Relaxed structures from a DFT study of gaseous Ir(MeCp)(cod); name: (1,5-cyclooctadiene)(methylcyclopentadienyl)iridium

They can include metastable forms and fragments. An ion may have rearranged or come apart. Learned potentials proposed many of the starting structures.

The neutral form of Ir(MeCp)(cod) (14 C, 19 H and 1 Ir atoms, singlet), relaxed in ωB97X-D3(BJ):
34
pbc="F F F"
Ir -0.583 0.053 0.15
C -2.453 0.087 -1.121
C -2.097 -1.289 -0.897
C -1.791 -2.299 -1.964
C -2.153 -1.528 0.506
C -2.501 -0.29 1.151
C -2.734 0.701 0.132
H -2.51 0.567 -2.098
H -1.311 -1.823 -2.832
H -2.716 -2.784 -2.316
H -1.116 -3.081 -1.585
H -1.958 -2.48 1
H -2.646 -0.149 2.222
H -3.058 1.728 0.29
C 1.163 2.42 0.921
C 1.73 2.008 -0.444
C 0.848 0.949 -1.109
C 1.108 -0.462 -0.975
C 2.24 -1.038 -0.138
C 2.232 -0.472 1.289
C 0.821 -0.05 1.705
C 0.344 1.302 1.547
H 1.962 2.757 1.609
H 0.487 3.28 0.785
H 1.802 2.888 -1.101
H 2.759 1.627 -0.347
H 0.4 1.265 -2.058
H 0.843 -1.085 -1.84
H 3.217 -0.88 -0.632
H 2.089 -2.128 -0.093
H 2.919 0.385 1.38
H 2.61 -1.229 1.994
H 0.418 -0.6 2.564
H -0.367 1.652 2.307

The cation of Ir(MeCp)(cod) (14 C, 19 H and 1 Ir atoms, charge +1, doublet), relaxed in ωB97X-D3(BJ):
34
pbc="F F F"
Ir 0.658 0.406 0.136
C 2.048 -0.287 -1.458
C 2.118 -1.236 -0.393
C 1.844 -2.704 -0.489
C 2.549 -0.524 0.781
C 2.822 0.835 0.415
C 2.458 1.001 -0.958
H 1.74 -0.509 -2.479
H 1.063 -2.918 -1.232
H 2.763 -3.224 -0.803
H 1.543 -3.121 0.482
H 2.719 -0.97 1.761
H 3.18 1.619 1.084
H 2.552 1.916 -1.542
C -2.135 -0.913 -0.27
C -1.814 -0.14 -1.56
C -0.837 0.997 -1.348
C -0.87 1.906 -0.276
C -1.951 1.936 0.796
C -1.564 1.127 2.047
C -0.715 -0.09 1.74
C -0.947 -0.99 0.681
H -2.442 -1.936 -0.529
H -2.991 -0.468 0.256
H -2.737 0.251 -2.024
H -1.368 -0.827 -2.296
H -0.296 1.314 -2.246
H -0.314 2.841 -0.421
H -2.123 2.983 1.084
H -2.9 1.582 0.369
H -0.989 1.768 2.733
H -2.466 0.815 2.603
H -0.119 -0.464 2.581
H -0.483 -1.976 0.774

The anion of Ir(MeCp)(cod) (14 C, 19 H and 1 Ir atoms, charge -1, doublet), relaxed in ωB97X-D3(BJ):
34
pbc="F F F"
Ir 0.111 0.399 -0.046
C -1.431 2.138 0.293
C -1.716 2.304 -1.116
C -3.035 1.997 -1.766
C -0.515 2.577 -1.765
C 0.554 2.604 -0.796
C -0.04 2.46 0.512
H -2.189 2.052 1.075
H -3.249 0.912 -1.732
H -3.872 2.511 -1.262
H -3.037 2.306 -2.824
H -0.383 2.638 -2.849
H 1.579 2.923 -0.994
H 0.423 2.722 1.467
C 1.949 -2.025 -0.471
C 2.687 -1.111 0.529
C 1.757 -0.108 1.196
C 0.526 -0.482 1.846
C 0.07 -1.939 1.951
C -0.855 -2.346 0.782
C -0.608 -1.52 -0.475
C 0.708 -1.342 -1.056
H 1.666 -2.977 0.011
H 2.638 -2.306 -1.288
H 3.447 -0.529 -0.02
H 3.243 -1.719 1.276
H 2.279 0.773 1.6
H 0.2 0.158 2.678
H -0.462 -2.09 2.907
H 0.948 -2.607 1.997
H -0.77 -3.436 0.583
H -1.902 -2.168 1.083
H -1.456 -1.541 -1.178
H 0.738 -1.227 -2.15
